Relaxed structures: Fm-3m KBr(100) on I4/mmm Ca4Bi2O(001)

1 cell of KBr(100) on 1 of Ca4Bi2O(001), with [01-1] along [010]; the film is strained by +2.0% and +2.0% in the plane and −0.2% along its normal. The learned potential PET-MAD placed the film on the substrate, for up to three pairs of terminations. DFT then relaxed up to 6 Å on each side of the interface, with the rest of the substrate held and the rest of the film rigid, and the same atoms of each slab alone.

The interface (6 Bi, 6 Br, 12 Ca, 6 K and 3 O atoms), relaxed in r2SCAN+rVV10:
33
Lattice="4.7218 0 0 0 4.7218 0 0 0 56" pbc="T T F"
Ca 4.719 0 7.492
Bi 2.355 2.361 7.636
Ca 0 2.36 10.019
Ca 2.358 4.721 10.017
O 4.721 4.72 9.954
Bi 2.361 2.361 12.337
Ca 0 0 12.708
Ca 2.361 2.361 15.566
Bi 0 0 15.937
Ca 2.361 0 18.253
Ca 0 2.361 18.253
O 2.361 2.361 18.253
Bi 0 0 20.57
Ca 2.361 2.361 20.941
Ca 0 0 23.799
Bi 2.361 2.361 24.17
O 0.001 0 26.534
Ca 2.362 0 26.496
Ca 0.001 2.361 26.496
Bi 2.362 2.361 28.804
Ca 0.001 0.001 29.128
Br 0.003 0.005 32.165
K 2.363 2.368 32.24
K 0.018 0.007 35.457
Br 2.378 2.369 35.478
Br 0.019 0.016 38.722
K 2.38 2.377 38.722
K 0.019 0.016 41.988
Br 2.38 2.377 41.988
Br 0.014 0.015 45.249
K 2.392 2.385 45.262
K 0.021 0.016 48.504
Br 2.38 2.375 48.523

The strained slab of Fm-3m KBr(100) alone (6 Br and 6 K atoms), relaxed in r2SCAN+rVV10:
12
Lattice="4.7218 0 0 0 4.7218 0 0 0 30.24" pbc="T T F"
Br 0.025 0.04 6.954
K 2.385 2.402 6.977
K 0.03 0.024 10.21
Br 2.388 2.389 10.224
Br 0.026 0.025 13.485
K 2.387 2.386 13.485
K 0.026 0.025 16.751
Br 2.387 2.386 16.751
Br 0.02 0.024 20.013
K 2.399 2.395 20.026
K 0.027 0.025 23.268
Br 2.387 2.384 23.287
